Relaxed structures: F-43m ZnS(111)A on R-3m NaHoS2(0001)

4 cells of ZnS(111)A on 4 of NaHoS2(0001), with [1-10] along [1-210]; the film is strained by +3.5% and +3.5% in the plane and −2.1% along its normal. The learned potential PET-MAD placed the film on the substrate, for up to three pairs of terminations. DFT then relaxed up to 6 Å on each side of the interface, with the rest of the substrate held and the rest of the film rigid, and the same atoms of each slab alone.

The interface (12 Ho, 12 Na, 56 S and 32 Zn atoms), relaxed in r2SCAN+rVV10:
112
Lattice="-7.8649 0 0 3.9324 -6.8112 0 0 0 56" pbc="T T F"
Na -1.995 -3.422 6.656
Na -3.961 -0.016 6.656
S -0.011 -4.547 8.013
S -1.977 -1.142 8.013
S -3.927 -4.536 8.07
S -5.894 -1.13 8.07
Ho 1.983 -5.668 9.539
Ho 0.017 -2.263 9.539
Ho -1.988 -5.688 9.598
Ho -3.954 -2.283 9.598
S 0.019 -6.798 11.087
S -1.947 -3.392 11.087
S 1.945 -3.417 11.09
S -0.021 -0.011 11.09
Na -3.932 -4.541 12.868
Na 0 -4.541 12.868
Na -5.899 -1.135 12.868
Na -1.966 -1.135 12.868
S -1.966 -5.676 14.638
S 1.966 -5.676 14.638
S -3.932 -2.27 14.638
S 0 -2.27 14.638
Ho -1.966 -3.406 16.143
Ho 1.966 -3.406 16.143
Ho -3.932 0 16.143
Ho 0 0 16.143
S -3.932 -4.541 17.649
S 0 -4.541 17.649
S -5.899 -1.135 17.649
S -1.966 -1.135 17.649
Na -1.966 -5.676 19.419
Na 1.966 -5.676 19.419
Na -3.932 -2.27 19.419
Na 0 -2.27 19.419
S -5.897 -3.405 21.178
S -1.973 -3.372 21.212
S -3.907 -0.022 21.212
S -0.021 -0.012 21.214
Ho -3.946 -4.537 22.704
Ho -0.001 -4.541 22.666
Ho -5.903 -1.148 22.703
Ho -1.959 -1.131 22.769
S -1.989 -5.689 24.05
S 1.963 -5.65 24.241
S 0.021 -2.286 24.241
S -3.94 -2.274 24.276
Na -0.211 -6.59 25.756
Na -1.88 -3.699 25.757
Zn 2.223 -5.523 26.715
Zn 0.263 -2.126 26.713
Zn -4.13 -2.384 26.986
S 0.266 -4.388 27.325
S -1.893 -1.094 27.284
S -3.734 -4.547 27.417
S -5.805 -0.959 27.416
Zn 0.139 -4.463 29.643
Zn -3.805 -4.481 29.738
Zn -5.782 -1.059 29.737
Zn -1.855 -1.071 29.656
S -3.829 -6.755 30.401
S 0.13 -6.73 30.383
S -5.766 -3.332 30.413
S -1.827 -3.334 30.382
Zn -3.804 -6.738 32.727
Zn 0.129 -6.738 32.727
Zn -5.77 -3.333 32.727
Zn -1.838 -3.333 32.727
S -1.838 -5.603 33.431
S 2.094 -5.603 33.431
S -3.804 -2.198 33.431
S 0.128 -2.198 33.431
Zn -1.838 -5.603 35.764
Zn 2.095 -5.603 35.764
Zn -3.804 -2.197 35.764
Zn 0.129 -2.197 35.764
S -3.804 -4.468 36.468
S 0.128 -4.468 36.468
S -5.771 -1.063 36.468
S -1.838 -1.063 36.468
Zn -3.804 -4.468 38.801
Zn 0.129 -4.468 38.801
Zn -5.77 -1.062 38.801
Zn -1.838 -1.062 38.801
S -3.804 -6.739 39.505
S 0.128 -6.739 39.505
S -5.771 -3.333 39.505
S -1.838 -3.333 39.505
Zn -3.804 -6.738 41.838
Zn 0.129 -6.738 41.838
Zn -5.77 -3.333 41.838
Zn -1.838 -3.333 41.838
S -1.838 -5.603 42.542
S 2.094 -5.603 42.542
S -3.804 -2.198 42.542
S 0.128 -2.198 42.542
Zn -1.841 -5.595 44.868
Zn 2.091 -5.613 44.873
Zn -3.79 -2.182 44.873
Zn 0.109 -2.182 44.872
S -3.813 -4.458 45.522
S 0.13 -4.457 45.522
S -5.773 -1.061 45.514
S -1.842 -1.055 45.711
Zn -3.968 -4.363 47.83
Zn 0.28 -4.361 47.832
Zn -5.777 -1.228 47.82
Zn -1.851 -1.05 48.097
S -3.729 -6.68 48.648
S 0.032 -6.673 48.647
S -1.843 -3.419 48.653
S -5.776 -3.315 48.748
Zn -1.852 -5.593 49.342

The strained slab of F-43m ZnS(111)A alone (32 S and 32 Zn atoms), relaxed in r2SCAN+rVV10:
64
Lattice="-7.8649 0 0 3.9324 -6.8112 0 0 0 35.84" pbc="T T F"
Zn 2.089 -5.465 6.872
Zn -3.923 -2.26 6.87
Zn 0.242 -2.264 6.87
S -3.735 -4.508 6.951
S 0.047 -4.509 6.952
S -1.843 -1.06 6.982
S -5.775 -0.972 6.952
Zn -3.797 -4.476 9.276
Zn 0.112 -4.476 9.277
Zn -5.774 -1.052 9.277
Zn -1.842 -1.063 9.364
S -3.808 -6.74 10.028
S 0.123 -6.739 10.028
S -5.776 -3.335 10.03
S -1.843 -3.334 10.027
Zn -3.808 -6.74 12.355
Zn 0.125 -6.74 12.355
Zn -5.774 -3.334 12.355
Zn -1.841 -3.334 12.355
S -1.842 -5.605 13.059
S 2.091 -5.605 13.059
S -3.808 -2.199 13.059
S 0.125 -2.199 13.059
Zn -1.841 -5.605 15.392
Zn 2.091 -5.605 15.392
Zn -3.808 -2.199 15.392
Zn 0.125 -2.199 15.392
S -3.808 -4.47 16.096
S 0.125 -4.47 16.096
S -5.774 -1.064 16.096
S -1.842 -1.064 16.096
Zn -3.808 -4.469 18.429
Zn 0.125 -4.469 18.429
Zn -5.774 -1.064 18.429
Zn -1.841 -1.064 18.429
S -3.808 -6.74 19.133
S 0.125 -6.74 19.133
S -5.774 -3.335 19.133
S -1.842 -3.335 19.133
Zn -3.808 -6.74 21.466
Zn 0.125 -6.74 21.466
Zn -5.774 -3.334 21.466
Zn -1.841 -3.334 21.466
S -1.842 -5.605 22.17
S 2.091 -5.605 22.17
S -3.808 -2.199 22.17
S 0.125 -2.199 22.17
Zn -1.844 -5.596 24.496
Zn 2.088 -5.615 24.501
Zn -3.794 -2.183 24.501
Zn 0.106 -2.183 24.501
S 0.127 -4.459 25.15
S -5.777 -1.062 25.142
S -3.816 -4.46 25.15
S -1.845 -1.057 25.339
Zn -5.781 -1.229 27.448
Zn -3.971 -4.365 27.458
Zn 0.276 -4.362 27.46
Zn -1.854 -1.052 27.726
S -3.733 -6.682 28.276
S 0.029 -6.674 28.275
S -1.846 -3.421 28.281
S -5.78 -3.317 28.376
Zn -1.856 -5.595 28.97

The interface (12 Ho, 12 Na, 56 S and 32 Zn atoms), relaxed in r2SCAN+rVV10:
112
Lattice="-7.8649 0 0 3.9324 -6.8112 0 0 0 60.48" pbc="T T F"
Na -1.995 -3.422 7.602
Na -3.961 -0.016 7.602
S -3.927 -4.536 9.016
S -0.011 -4.547 8.959
S -5.894 -1.13 9.016
S -1.977 -1.142 8.959
Ho -1.988 -5.688 10.543
Ho 1.983 -5.668 10.484
Ho -3.954 -2.283 10.543
Ho 0.017 -2.263 10.484
S 0.019 -6.798 12.033
S -1.947 -3.392 12.033
S 1.945 -3.417 12.036
S -0.021 -0.011 12.036
Na -3.932 -4.541 13.814
Na 0 -4.541 13.814
Na -5.899 -1.135 13.814
Na -1.966 -1.135 13.814
S -1.966 -5.676 15.583
S 1.966 -5.676 15.583
S -3.932 -2.27 15.583
S 0 -2.27 15.583
Ho -1.966 -3.406 17.089
Ho 1.966 -3.406 17.089
Ho -3.932 0 17.089
Ho 0 0 17.089
S -3.932 -4.541 18.595
S 0 -4.541 18.595
S -5.899 -1.135 18.595
S -1.966 -1.135 18.595
Na -1.966 -5.676 20.364
Na 1.966 -5.676 20.364
Na -3.932 -2.27 20.364
Na 0 -2.27 20.364
S -3.919 -6.804 22.142
S -1.981 -3.428 22.145
S -3.955 -0.003 22.144
S -5.889 -3.401 22.153
Ho -1.956 -1.132 23.627
Ho -3.954 -4.562 23.691
Ho 0.015 -4.534 23.659
Ho -5.922 -1.143 23.686
S 1.955 -5.697 25.144
S -3.938 -2.28 25.128
S -0.011 -2.269 25.136
S -1.951 -5.662 25.221
Na -1.97 -3.302 26.646
Na -3.887 -0.078 26.648
S -2.846 -1.635 28.842
Zn -2.211 -0.172 30.43
Zn -4.05 -2.64 30.5
S 2.005 -4.069 31.208
Zn 0.024 -2.967 31.159
Zn -2.129 -6.203 31.337
S -0.122 -0.65 31.444
S -2.066 -3.943 31.475
S -4.168 -0.538 31.695
Zn 1.935 -4.005 33.613
Zn -2.054 -3.983 33.839
Zn -0.126 -0.596 33.843
Zn -4.067 -0.55 33.98
S -4.024 -5.131 34.493
S -0.053 -5.065 34.521
S -6.03 -1.76 34.518
S -2.081 -1.716 34.534
Zn -4.032 -5.121 36.857
Zn -0.1 -5.121 36.857
Zn -5.999 -1.715 36.857
Zn -2.066 -1.715 36.857
S -2.066 -6.257 37.56
S 1.866 -6.257 37.56
S -4.032 -2.851 37.56
S -0.1 -2.851 37.56
Zn -2.066 -6.256 39.894
Zn 1.866 -6.256 39.894
Zn -4.032 -2.85 39.894
Zn -0.1 -2.85 39.894
S -2.066 -3.986 40.597
S 1.866 -3.986 40.597
S -4.032 -0.581 40.597
S -0.1 -0.581 40.597
Zn -2.066 -3.986 42.93
Zn 1.866 -3.986 42.93
Zn -4.032 -0.58 42.93
Zn -0.1 -0.58 42.93
S -4.032 -5.121 43.634
S -0.1 -5.121 43.634
S -5.998 -1.716 43.634
S -2.066 -1.716 43.634
Zn -4.032 -5.121 45.967
Zn -0.1 -5.121 45.967
Zn -5.999 -1.715 45.967
Zn -2.066 -1.715 45.967
S -2.066 -6.257 46.671
S 1.866 -6.257 46.671
S -4.032 -2.851 46.671
S -0.1 -2.851 46.671
Zn 1.858 -6.256 48.986
Zn -2.074 -6.233 49.011
Zn -4.021 -2.861 49.012
Zn -0.128 -2.861 49.012
S -2.075 -3.986 49.689
S 1.857 -3.971 49.715
S -4.055 -0.588 49.718
S -0.094 -0.588 49.716
Zn 1.85 -4.48 51.978
Zn -2.085 -3.982 52.042
Zn -3.615 -0.328 51.982
Zn -0.543 -0.333 51.977
S -4.025 -5.107 52.841
S -0.142 -5.103 52.839
S -2.081 -1.741 52.843

The strained slab of F-43m ZnS(111)A alone (32 S and 32 Zn atoms), relaxed in r2SCAN+rVV10:
64
Lattice="-7.8649 0 0 3.9324 -6.8112 0 0 0 38.4" pbc="T T F"
S -2.076 -1.729 7.371
Zn 1.857 -6.582 8.774
Zn -3.774 -2.709 8.774
Zn -0.381 -2.708 8.775
S 1.857 -4 9.22
Zn -2.076 -6.27 9.612
S -2.077 -4.048 9.774
S -4.084 -0.57 9.773
S -0.067 -0.57 9.774
Zn 1.858 -4.002 11.639
Zn -2.075 -4.015 12.093
Zn -4.054 -0.588 12.092
Zn -0.096 -0.589 12.093
S -4.09 -5.109 12.677
S -0.059 -5.108 12.678
S -6.007 -1.788 12.678
S -2.075 -1.731 12.713
Zn -4.04 -5.138 15.018
Zn -0.107 -5.138 15.018
Zn -6.006 -1.732 15.018
Zn -2.074 -1.732 15.018
S -2.073 -6.274 15.722
S 1.859 -6.274 15.722
S -4.04 -2.868 15.722
S -0.107 -2.868 15.722
Zn -2.074 -6.273 18.055
Zn 1.859 -6.273 18.055
Zn -4.04 -2.868 18.055
Zn -0.107 -2.868 18.055
S -2.073 -4.003 18.759
S 1.859 -4.003 18.759
S -4.04 -0.598 18.759
S -0.107 -0.598 18.759
Zn -2.074 -4.003 21.092
Zn 1.859 -4.003 21.092
Zn -4.04 -0.597 21.092
Zn -0.107 -0.597 21.092
S -4.04 -5.139 21.796
S -0.107 -5.139 21.796
S -6.006 -1.733 21.796
S -2.073 -1.733 21.796
Zn -4.04 -5.138 24.129
Zn -0.107 -5.138 24.129
Zn -6.006 -1.732 24.129
Zn -2.074 -1.732 24.129
S -2.073 -6.274 24.833
S 1.859 -6.274 24.833
S -4.04 -2.868 24.833
S -0.107 -2.868 24.833
Zn 1.85 -6.274 27.147
Zn -2.081 -6.25 27.173
Zn -4.029 -2.878 27.173
Zn -0.135 -2.879 27.173
S -2.083 -4.003 27.85
S 1.85 -3.988 27.877
S -4.062 -0.605 27.88
S -0.102 -0.605 27.878
Zn 1.843 -4.497 30.139
Zn -3.623 -0.345 30.143
Zn -0.551 -0.35 30.138
Zn -2.092 -4 30.204
S -4.032 -5.124 31.002
S -0.149 -5.12 31
S -2.088 -1.758 31.004
